Relaxed point defects in CdGeAs2 (Pna21)

Each is one defect in a periodic cell, named by the atoms that it adds and removes. Nearby atoms may have rearranged, and its site needn't be the most stable one. Unless it was free, the lattice is the bulk crystal's, which may come from another functional.

One interstitial Ge atom (As24Cd12Ge13, charge +1, atomic moments summing to 0.5 μB), loosely relaxed in r2SCAN:
49
Lattice="-7.0802 0 6.817 0 -8.3836 6.817 7.0802 8.3836 6.817" pbc="T T T"
As 0.478 0.922 2.447
Ge -0.507 -1.083 3.426
As 3.173 5.092 5.826
As -0.393 -0.89 5.902
As -0.737 -5.453 6.001
As -4.192 1.119 6.065
As 2.891 1.101 6.143
Cd 0.522 -3.347 6.72
Ge 0.462 1.281 6.697
Ge 4.108 3.1 6.826
Cd -2.859 -1.051 6.855
Ge 1.768 -0.995 7.997
As -3.163 -5.179 9.233
As 0.411 0.946 9.186
As -3.105 3.177 9.252
As 4.009 3.216 9.271
As 4.214 -1.156 9.405
As -6.405 -3.066 9.491
As 0.692 -3.056 9.461
As -2.883 -1.178 9.486
As 0.73 5.303 9.481
As 4.246 7.212 9.474
Cd -0.717 -5.298 10.105
Cd -4.182 -7.419 10.243
Ge -4.072 -3.174 10.208
Ge 3.079 -3.189 10.219
Ge -0.571 -1.087 10.246
Cd 6.463 3.117 10.186
Ge 3.07 5.22 10.211
Cd -4.191 0.967 10.303
Cd 2.898 1.052 10.29
Cd -0.661 3.208 10.283
As 3.142 5.122 12.649
As -0.738 -5.154 12.745
As -4.044 -3.275 12.658
As -0.277 -0.97 12.663
As -0.397 7.409 12.685
As 2.867 1.099 12.915
As -0.632 3.048 12.906
Ge -6.521 -7.349 13.643
Ge -3.039 -5.262 13.611
Cd -2.655 -1.18 13.554
Ge 4.028 3.101 13.608
Cd 0.762 -3.177 13.678
Cd 4.249 -1.063 13.656
Ge 0.548 1.073 13.653
Cd 0.701 5.226 13.661
As 0.459 0.903 16.083
Ge -0.494 -1.109 17.059

As in place of one Cd atom (As25Cd11Ge12, charge +3), loosely relaxed in r2SCAN:
48
Lattice="-7.0802 0 6.817 0 -8.3836 6.817 7.0802 8.3836 6.817" pbc="T T T"
As 0.445 0.946 2.401
Ge -0.488 -1.06 3.373
As -0.439 -0.85 5.822
As 3.039 5.177 5.901
As -0.691 -5.301 6.05
As -0.609 3.095 6.046
As 2.913 1.134 6.051
As -4.174 1.152 6.101
Cd 0.612 -3.118 6.775
Cd -2.862 -1.052 6.85
Ge 4.056 3.112 6.836
Ge 0.625 1.052 6.881
As -3.151 -5.146 9.251
As 0.451 0.909 9.302
As -3.122 3.245 9.296
As 4.004 3.21 9.26
As 0.671 -3.093 9.431
As 0.719 5.299 9.364
As -6.392 -3.047 9.476
As -2.85 -1.145 9.502
As 4.179 -1.131 9.534
As 4.26 7.29 9.454
Cd -0.68 -5.241 10.143
Ge 3.149 5.26 10.137
Ge -4.054 -3.14 10.206
Ge 2.972 -3.137 10.2
Ge -0.511 -1.155 10.188
Cd -4.22 1.003 10.212
Cd -0.676 3.101 10.187
Cd 6.444 3.163 10.24
Cd -4.19 -7.364 10.281
Cd 2.872 1.045 10.282
As -4.005 -3.234 12.643
As 3.076 5.166 12.592
As -0.422 7.408 12.608
As -0.448 -1.032 12.705
As -0.686 3.045 12.835
As 2.855 1.192 12.895
Ge -6.551 -7.293 13.588
As 0.657 -3.162 13.625
Cd 4.228 -0.926 13.649
Ge 4.038 3.179 13.614
Ge -3.043 -5.188 13.666
Cd -2.953 -1.092 13.724
Ge 0.556 1.07 13.673
Cd 0.655 5.225 13.66
As 0.449 0.951 16.091
Ge -0.545 -1.061 16.967

As in place of one Cd atom (As25Cd11Ge12, charge +2, atomic moments summing to 0.6 μB), relaxed in r2SCAN:
48
Lattice="-7.0802 0 6.817 0 -8.3836 6.817 7.0802 8.3836 6.817" pbc="T T T"
As 0.44 0.927 2.408
Ge -0.487 -1.085 3.387
As -0.438 -0.94 5.838
As 3.098 5.193 5.907
As -0.681 -5.307 6.057
As -4.207 1.148 6.089
As 2.889 1.128 6.06
As -0.658 3.002 6.067
Cd 0.658 -3.158 6.818
Cd -2.873 -1.037 6.839
Ge 4.043 3.112 6.834
Ge 0.585 1.005 6.859
As -3.122 -5.13 9.25
As 0.46 0.903 9.29
As -3.128 3.248 9.289
As 3.999 3.23 9.262
As 0.71 5.318 9.353
As -6.39 -3.062 9.46
As 0.667 -3.096 9.477
As -2.85 -1.136 9.494
As 4.184 -1.128 9.504
As 4.257 7.287 9.475
Cd -0.667 -5.269 10.197
Ge -4.051 -3.133 10.204
Ge 2.988 -3.13 10.222
Ge -0.514 -1.133 10.21
Cd -4.218 1.011 10.225
Cd -0.667 3.108 10.16
Cd 6.446 3.158 10.246
Ge 3.111 5.268 10.153
Cd -4.187 -7.34 10.267
Cd 2.884 1.048 10.277
As -3.976 -3.247 12.644
As 3.074 5.167 12.608
As -0.446 7.415 12.598
As -0.412 -0.955 12.705
As -0.715 3.08 12.82
As 2.857 1.211 12.896
Ge -6.566 -7.309 13.591
As 0.657 -3.158 13.584
Ge 4.054 3.187 13.613
Cd 0.643 5.236 13.636
Ge -3.052 -5.229 13.655
Cd -2.909 -1.08 13.688
Cd 4.218 -0.907 13.673
Ge 0.543 1.13 13.65
As 0.454 0.964 16.075
Ge -0.543 -1.053 16.958

Cd in place of one As atom (As23Cd13Ge12, charge +1), relaxed in r2SCAN:
48
Lattice="-7.0802 0 6.817 0 -8.3836 6.817 7.0802 8.3836 6.817" pbc="T T T"
Cd 0.296 0.861 2.291
Ge -0.501 -1.131 3.715
As -0.733 -5.194 5.797
As 3.107 5.14 5.844
As -0.541 -1.027 6.109
As 2.81 1.097 6.158
As -0.663 3.053 6.168
Cd 0.675 -3.244 6.839
Cd -3.086 -1.025 6.78
Ge 4 3.118 6.808
Ge 0.47 1.027 6.893
As -3.068 -5.205 9.182
As -3.25 3.212 9.215
As 3.855 3.2 9.243
As 0.404 0.974 9.319
As -2.974 -1.168 9.425
As 4.178 -1.165 9.43
As -6.399 -3.014 9.482
As 0.652 -3.028 9.47
As 0.637 5.332 9.454
As 4.327 7.173 9.5
Cd 6.361 3.151 9.986
Cd -4.183 -7.454 10.092
Ge -4.07 -3.203 10.197
Ge 2.986 -3.132 10.23
Ge -0.613 -1.046 10.186
Cd -0.762 3.161 10.235
Ge 2.985 5.227 10.215
Cd 2.86 0.958 10.293
Cd -0.773 -4.986 10.425
Cd -4.083 1.022 10.4
As -3.977 -3.27 12.632
As -0.458 -0.918 12.623
As 2.985 5.102 12.645
As -4.251 -7.206 12.734
As 2.877 1.115 12.918
As -0.729 3.108 12.88
Ge -6.589 -7.096 13.423
Ge 4.078 3.146 13.533
Ge -3.049 -5.289 13.566
Cd 0.67 -3.084 13.632
Cd -2.864 -1.084 13.626
Ge 0.507 1.11 13.569
Cd 0.546 5.335 13.635
Cd 4.283 -1.057 13.661
As 0.425 0.929 15.999
Ge -0.567 -1.069 16.984
As -0.415 -0.823 19.401

Cd in place of one As atom (As23Cd13Ge12, charge +3), relaxed in r2SCAN:
48
Lattice="-7.0802 0 6.817 0 -8.3836 6.817 7.0802 8.3836 6.817" pbc="T T T"
As 0.509 0.905 2.408
Ge -0.542 -1.083 3.392
As 3.223 5.14 5.799
As -0.449 -0.915 5.851
As -4.192 1.141 6.027
As -0.608 3.122 6.01
As -0.723 -5.398 6.063
As 2.885 1.133 6.133
Cd 0.608 -3.232 6.466
Cd -2.894 -1.036 6.784
Ge 0.524 1.103 6.776
Ge 4.067 3.12 6.838
As -3.163 -5.095 9.222
As 0.364 0.964 9.233
As -3.018 3.096 9.196
As 3.891 3.211 9.264
As -3.036 -1.125 9.423
As 0.706 5.372 9.421
As 4.226 7.256 9.443
As -6.461 -3.084 9.515
As 4.272 -1.116 9.493
Cd 0.779 -2.987 9.572
Cd -4.181 -7.362 10.207
Cd -0.84 -5.505 10.236
Ge 3.407 -3.236 10.227
Ge -0.801 -0.863 10.244
Cd 6.329 3.122 10.222
Ge 3.037 5.258 10.197
Ge -4.137 -3.133 10.266
Cd 2.821 0.996 10.274
Cd -0.582 3.237 10.293
Cd -4.219 1.051 10.351
As -0.474 -0.905 12.639
As 3.113 5.142 12.627
As -3.935 -3.249 12.711
As -0.37 7.416 12.66
As 2.853 1.136 12.898
As -0.667 3.103 12.901
Ge -6.518 -7.322 13.603
Ge -2.967 -5.288 13.566
Cd 0.739 -3.07 13.596
Cd 4.269 -0.989 13.628
Ge 0.516 1.103 13.611
Ge 4.017 3.139 13.592
Cd -2.887 -1.041 13.7
Cd 0.705 5.228 13.685
As 0.453 1.003 16.053
Ge -0.427 -1.027 17.046

Cd in place of one As atom (As23Cd13Ge12, charge -1), relaxed in r2SCAN:
48
Lattice="-7.0802 0 6.817 0 -8.3836 6.817 7.0802 8.3836 6.817" pbc="T T T"
Cd 0.284 0.815 2.283
Ge -0.457 -1.237 3.544
As -0.715 -5.265 5.821
As 3.14 5.161 5.785
As -0.526 -1.03 5.994
As 2.84 1.129 6.184
As -0.671 3.057 6.19
Cd 0.639 -3.232 6.823
Ge 4.028 3.143 6.808
Cd -3.005 -1.005 6.902
Ge 0.479 1.019 6.879
As 3.905 3.239 9.243
As -3.114 3.315 9.22
As -2.761 -5.127 9.255
As 0.414 0.941 9.313
As 4.233 -1.082 9.402
As 0.694 5.278 9.418
As -6.356 -3.226 9.483
As 0.648 -2.994 9.463
As 4.317 7.159 9.517
As -3.086 -1.017 9.559
Cd 6.398 2.989 10.025
Cd -4.022 -7.311 10.128
Ge -4.011 -3.21 10.18
Ge 3.02 -3.042 10.155
Ge -0.667 -1.032 10.19
Cd -0.679 3.159 10.229
Ge 3.011 5.251 10.24
Cd 2.871 1.013 10.279
Cd -0.191 -5.254 10.449
Cd -4.465 1.386 10.421
As -3.984 -3.273 12.626
As -0.438 -0.938 12.629
As 3.064 5.12 12.684
As -4.243 -7.22 12.776
As 2.897 1.131 12.918
As -0.697 3.092 12.883
Ge -6.614 -7.21 13.444
Ge -3.05 -5.274 13.592
Cd 0.709 -3.121 13.599
Cd -2.865 -1.082 13.593
Ge 0.528 1.087 13.582
Ge 4.113 3.139 13.605
Cd 4.29 -1.059 13.681
Cd 0.608 5.317 13.652
As 0.558 0.847 16.005
Ge -0.51 -1.138 16.945
As -0.419 -0.892 19.347

Cd in place of one As atom (As23Cd13Ge12, charge -3), relaxed in r2SCAN:
48
Lattice="-7.0802 0 6.817 0 -8.3836 6.817 7.0802 8.3836 6.817" pbc="T T T"
Cd -0.387 0.967 2.135
Cd 2.087 1.315 3.475
Ge -0.246 -1.141 3.576
As -0.642 -5.266 5.804
As 3.24 5.193 5.829
As -4.134 1.185 5.938
As -0.506 -1.003 6.029
As 2.809 1.14 6.052
As -0.643 3.096 6.248
Ge 4.036 3.104 6.799
Cd 0.685 -3.212 6.868
Cd -3.022 -1.047 6.928
Ge 0.502 1.041 6.92
As 3.912 3.203 9.23
As -2.739 -5.173 9.295
As -3.237 3.15 9.277
As 4.267 -1.137 9.397
As 0.446 0.944 9.355
As 0.617 5.206 9.376
As -6.404 -3.187 9.48
As 0.702 -2.976 9.509
As -3.138 -0.894 9.576
As 4.425 7.138 9.603
Cd 6.416 2.99 10.007
Cd -3.976 -7.369 10.103
Ge -4.014 -3.157 10.133
Ge 3.082 -3.109 10.194
Ge -0.69 -1.045 10.151
Cd -0.776 3.112 10.232
Ge 2.969 5.23 10.237
Cd 2.921 0.977 10.269
Cd -0.267 -5.201 10.49
As -3.958 -3.257 12.621
As -0.454 -0.921 12.608
As 3.102 5.03 12.708
As 2.953 1.097 12.904
As -0.666 3.106 12.888
Ge -6.498 -7.209 13.442
Ge 0.574 1.093 13.543
Ge -3.026 -5.234 13.64
Cd 0.767 -3.067 13.556
Cd -2.9 -1.045 13.586
Ge 4.201 3.075 13.651
Cd 0.652 5.359 13.67
Cd 4.419 -0.996 13.788
As 0.585 0.843 15.975
Ge -0.475 -1.17 16.907
As -0.35 -0.876 19.305

Cd in place of one As atom (As23Cd13Ge12, charge +2, atomic moments summing to 0.6 μB), relaxed in r2SCAN:
48
Lattice="-7.0802 0 6.817 0 -8.3836 6.817 7.0802 8.3836 6.817" pbc="T T T"
As 0.477 0.932 2.412
Ge -0.541 -1.07 3.395
As 3.186 5.115 5.774
As -0.458 -0.895 5.856
As -4.196 1.14 6.029
As -0.62 3.12 6.029
As -0.711 -5.381 6.066
As 2.891 1.139 6.134
Cd 0.63 -3.204 6.445
Cd -2.902 -1.043 6.815
Ge 0.54 1.114 6.803
Ge 4.074 3.133 6.83
As -3.178 -5.081 9.22
As 0.412 0.911 9.248
As -2.932 3.092 9.211
As 3.892 3.2 9.262
As -3.105 -1.064 9.445
As 0.729 5.365 9.422
As 4.233 7.251 9.429
As -6.475 -3.08 9.524
As 4.296 -1.152 9.511
Cd 0.763 -2.934 9.597
Cd -4.17 -7.365 10.207
Ge 3.298 -3.265 10.163
Ge -0.824 -0.941 10.2
Cd 6.331 3.106 10.221
Ge 3.05 5.254 10.193
Cd -0.868 -5.492 10.26
Ge -4.141 -3.11 10.255
Cd 2.856 0.954 10.272
Cd -0.508 3.188 10.276
Cd -4.247 1.125 10.351
As -0.472 -0.893 12.622
As 3.112 5.139 12.627
As -3.91 -3.239 12.706
As -0.382 7.427 12.66
As 2.856 1.13 12.903
As -0.656 3.109 12.897
Ge -6.522 -7.319 13.608
Ge -2.977 -5.291 13.588
Cd 0.729 -3.055 13.589
Cd 4.246 -1.035 13.602
Ge 0.513 1.105 13.613
Ge 4.024 3.135 13.59
Cd -2.856 -1.022 13.722
Cd 0.697 5.243 13.688
As 0.465 0.99 16.058
Ge -0.425 -1.049 17.036

Cd in place of one As atom (As23Cd13Ge12, charge -2, atomic moments summing to 0.5 μB), loosely relaxed in r2SCAN:
48
Lattice="-7.0802 0 6.817 0 -8.3836 6.817 7.0802 8.3836 6.817" pbc="T T T"
Cd -0.086 0.938 2.214
Cd 2.296 1.419 3.544
Ge -0.446 -1.177 3.552
As -0.671 -5.256 5.774
As 3.188 5.156 5.794
As -0.512 -1.011 6.008
As -4.184 1.158 5.964
As 2.83 1.121 6.108
As -0.655 3.087 6.253
Cd 0.664 -3.226 6.829
Ge 4.036 3.111 6.798
Cd -2.994 -1.036 6.945
Ge 0.498 1.034 6.902
As 3.907 3.199 9.234
As -2.713 -5.227 9.258
As 0.439 0.943 9.337
As -3.155 3.216 9.261
As 4.257 -1.124 9.387
As 0.663 5.26 9.413
As -6.36 -3.138 9.465
As 0.669 -2.978 9.474
As -3.092 -0.966 9.59
As 4.303 7.114 9.56
Cd 6.423 3.069 9.97
Cd -4.026 -7.361 10.13
Ge -3.979 -3.21 10.15
Ge 3.049 -3.087 10.16
Ge -0.67 -1.036 10.175
Cd -0.71 3.141 10.237
Cd 2.903 0.967 10.265
Ge 2.983 5.198 10.258
Cd -0.226 -5.193 10.514
As -3.963 -3.284 12.623
As -0.437 -0.926 12.623
As 3.094 5.064 12.712
As 2.933 1.1 12.901
As -0.671 3.103 12.891
Ge -6.56 -7.193 13.426
Ge -3.04 -5.265 13.628
Cd 0.752 -3.079 13.591
Cd -2.877 -1.075 13.577
Ge 0.564 1.093 13.566
Ge 4.179 3.082 13.614
Cd 0.63 5.355 13.644
Cd 4.331 -1.053 13.734
As 0.557 0.876 15.994
Ge -0.494 -1.133 16.931
As -0.402 -0.871 19.331

Cd in place of one Ge atom (As24Cd13Ge11, charge -2), relaxed in r2SCAN:
48
Lattice="-7.0802 0 6.817 0 -8.3836 6.817 7.0802 8.3836 6.817" pbc="T T T"
As 0.412 0.885 2.54
Ge -0.509 -1.079 3.489
As 3.149 5.144 5.806
As -0.362 -0.978 5.919
As -0.789 -5.162 5.99
As -4.057 1.156 6.044
As 2.866 1.153 6.108
As -0.59 3.127 6.089
Cd -2.829 -1.018 6.81
Ge 0.522 1.094 6.817
Ge 4.051 3.138 6.816
Cd 0.661 -3.201 6.877
As -3.127 -5.126 9.212
As -3.132 3.215 9.227
As 0.437 0.927 9.265
As 3.943 3.249 9.262
As 4.177 -1.157 9.405
As 0.674 5.277 9.412
As 4.25 7.229 9.445
As 0.653 -3.114 9.52
As -6.411 -3.043 9.461
As -2.865 -1.131 9.474
Cd -4.16 -7.37 10.248
Ge 3.022 -3.158 10.185
Ge -4.064 -3.142 10.197
Ge -0.523 -1.105 10.205
Cd -0.691 3.126 10.236
Cd 6.411 3.153 10.209
Ge 3.005 5.276 10.208
Cd -0.689 -5.34 10.27
Cd -4.256 1.009 10.282
Cd 2.881 1.008 10.277
As -0.472 7.383 12.529
As -3.982 -3.297 12.639
As -0.438 -0.937 12.655
As 2.988 5.223 12.655
As 2.862 1.192 12.92
As -0.687 3.045 12.891
Cd -6.549 -7.237 13.595
Ge -2.931 -5.278 13.575
Cd 0.733 -3.1 13.605
Cd -2.905 -1.074 13.587
Cd 4.261 -1.011 13.603
Ge 4.033 3.253 13.567
Cd 0.539 5.276 13.619
Ge 0.518 1.075 13.655
As 0.421 0.891 16.093
Ge -0.573 -1.171 16.991

Cd in place of one Ge atom (As24Cd13Ge11, charge -1, atomic moments summing to 0.6 μB), relaxed in r2SCAN:
48
Lattice="-7.0802 0 6.817 0 -8.3836 6.817 7.0802 8.3836 6.817" pbc="T T T"
As 0.41 0.896 2.519
Ge -0.513 -1.063 3.484
As 3.164 5.138 5.804
As -0.405 -0.947 5.918
As -0.787 -5.133 5.989
As -4.058 1.165 6.021
As 2.862 1.151 6.102
As -0.614 3.132 6.085
Cd -2.865 -1.024 6.839
Ge 0.517 1.11 6.824
Ge 4.06 3.129 6.814
Cd 0.652 -3.162 6.885
As -3.117 -5.122 9.23
As -3.129 3.218 9.236
As 0.436 0.931 9.265
As 3.951 3.242 9.257
As 4.187 -1.148 9.415
As 0.687 5.264 9.404
As 0.658 -3.104 9.521
As -6.417 -3.048 9.471
As -2.872 -1.13 9.486
As 4.241 7.242 9.454
Cd -4.178 -7.355 10.228
Ge 3.024 -3.153 10.184
Ge -4.071 -3.136 10.207
Ge -0.526 -1.098 10.205
Cd -0.686 3.124 10.234
Cd 6.41 3.145 10.206
Ge 3.013 5.27 10.198
Cd -0.671 -5.327 10.275
Cd -4.255 1.022 10.281
Cd 2.878 1.012 10.266
As -0.433 7.338 12.518
As -3.997 -3.271 12.647
As 3.021 5.211 12.649
As -0.439 -0.95 12.654
As 2.874 1.169 12.908
As -0.675 3.03 12.883
Cd -6.585 -7.263 13.575
Ge -2.958 -5.249 13.594
Cd 0.74 -3.107 13.597
Cd -2.896 -1.062 13.599
Cd 4.266 -1.029 13.622
Ge 0.524 1.055 13.644
Ge 4.027 3.214 13.594
Cd 0.56 5.235 13.641
As 0.419 0.894 16.08
Ge -0.556 -1.181 16.97

Ge in place of one Cd atom (As24Cd11Ge13, charge +2), relaxed in r2SCAN:
48
Lattice="-7.0802 0 6.817 0 -8.3836 6.817 7.0802 8.3836 6.817" pbc="T T T"
As 0.438 0.945 2.404
Ge -0.499 -1.065 3.379
As -0.447 -0.847 5.827
As 3.014 5.163 5.904
As -0.686 -5.306 6.051
As 2.9 1.129 6.07
As -4.167 1.169 6.098
As -0.594 3.166 6.06
Cd 0.613 -3.102 6.767
Cd -2.87 -1.046 6.832
Ge 4.054 3.111 6.828
Ge 0.593 1.097 6.859
As -3.135 -5.141 9.248
As 0.445 0.919 9.294
As 3.996 3.221 9.258
As -3.136 3.251 9.295
As 0.693 5.293 9.345
As 0.673 -3.08 9.426
As -6.393 -3.052 9.479
As -2.844 -1.139 9.488
As 4.19 -1.132 9.519
As 4.246 7.274 9.453
Ge 3.094 5.255 10.145
Cd -0.666 -5.236 10.163
Ge -4.048 -3.132 10.203
Ge 2.974 -3.127 10.216
Ge -0.511 -1.145 10.201
Cd -4.222 1.001 10.23
Cd -0.685 3.105 10.203
Cd 6.442 3.153 10.236
Cd -4.183 -7.36 10.275
Cd 2.875 1.044 10.275
As -4.009 -3.234 12.641
As 3.084 5.154 12.6
As -0.412 7.412 12.616
As -0.418 -1.068 12.714
As -0.684 3.033 12.849
As 2.855 1.171 12.899
Ge -6.542 -7.291 13.591
Ge 0.672 -3.154 13.627
Cd 4.23 -0.967 13.64
Ge 4.047 3.163 13.609
Ge -3.02 -5.177 13.662
Cd -2.921 -1.091 13.701
Ge 0.547 1.048 13.666
Cd 0.663 5.216 13.654
As 0.451 0.938 16.09
Ge -0.535 -1.077 16.977

As in place of one Ge atom (As49Cd24Ge23, charge +1), relaxed in r2SCAN:
96
Lattice="-7.0802 -8.3836 -6.817 -7.0802 8.3836 -6.817 14.1604 0 -6.817" pbc="T T T"
As 0.444 0.965 -17.993
Ge -0.515 -1.088 -17.066
Ge 3.037 -3.128 -17.047
Cd -4.22 1.025 -17.016
Cd 2.916 1.029 -17.023
As 3.144 -3.238 -14.598
As -0.415 -0.956 -14.614
As -7.509 -0.949 -14.602
As 3.122 5.15 -14.597
As -4.246 1.135 -14.376
As 2.83 1.144 -14.382
As -0.702 3.061 -14.387
Ge 4.016 -5.276 -13.623
Cd 0.68 -3.161 -13.62
Cd -9.936 -1.08 -13.605
Cd -2.865 -1.033 -13.627
Cd 4.208 -1.016 -13.613
Ge -6.575 1.065 -13.64
Ge 0.502 1.067 -13.649
Ge -3.034 3.126 -13.648
Ge 4.052 3.128 -13.64
Cd 0.671 5.233 -13.618
As 0.428 -7.435 -11.196
As 3.955 -5.155 -11.182
As -3.102 -5.145 -11.192
As -6.641 0.95 -11.192
As 0.43 0.946 -11.199
As 7.511 0.952 -11.199
As -10.189 3.246 -11.191
As -3.11 3.233 -11.199
As 3.969 3.237 -11.192
As -6.371 -3.058 -10.97
As 0.708 -3.057 -10.976
As 7.793 -3.05 -10.971
As -9.91 -1.142 -10.972
As -2.833 -1.136 -10.983
As 4.243 -1.136 -10.973
As 0.701 5.32 -10.974
As 7.789 5.313 -10.968
As 4.238 7.248 -10.967
Cd -7.746 -5.23 -10.251
Cd -0.661 -5.225 -10.218
Cd 6.392 -5.188 -10.212
Ge -4.041 -3.126 -10.241
Ge 3.028 -3.122 -10.231
Ge 10.117 -3.119 -10.227
Ge -7.581 -1.067 -10.235
Ge -0.509 -1.072 -10.237
Ge 6.569 -1.062 -10.239
Cd -4.198 1.026 -10.211
Cd 2.872 1.03 -10.212
Cd 9.946 1.033 -10.22
Cd -7.744 3.15 -10.216
Cd 6.404 3.145 -10.208
Cd -0.671 3.152 -10.215
Ge -4.04 5.255 -10.243
Ge 3.024 5.253 -10.235
Ge -0.504 7.312 -10.235
As -3.965 -3.232 -7.786
As 3.104 -3.238 -7.781
As -0.427 -0.951 -7.786
As 6.646 -0.955 -7.789
As -7.516 -0.947 -7.786
As -3.969 5.135 -7.793
As 3.109 5.149 -7.786
As -4.224 -7.263 -7.578
As -7.801 -5.311 -7.576
As -0.713 -5.332 -7.57
As -4.247 1.135 -7.568
As 2.841 1.139 -7.567
As 9.891 1.137 -7.573
As -7.786 3.062 -7.572
As -0.707 3.059 -7.568
As 6.373 3.062 -7.564
As -6.565 -7.312 -6.829
Ge -3.033 -5.24 -6.815
Cd 0.659 -3.157 -6.8
Cd -6.393 -3.129 -6.791
Cd -2.869 -1.022 -6.806
Cd 4.204 -1.032 -6.805
Cd 11.243 -1.016 -6.783
Ge -6.573 1.069 -6.83
Ge 0.51 1.07 -6.843
Ge 7.566 1.064 -6.827
Ge -3.033 3.118 -6.829
Ge 4.045 3.13 -6.827
Cd -6.394 5.205 -6.789
Cd 0.665 5.224 -6.802
As 0.433 0.949 -4.39
As -3.116 3.236 -4.378
As -2.837 -1.128 -4.159
As 4.25 -1.137 -4.157
As 0.708 -3.06 -4.148
Ge -0.507 -1.064 -3.44
Cd 2.873 1.026 -3.434
As -0.451 -0.952 -0.953
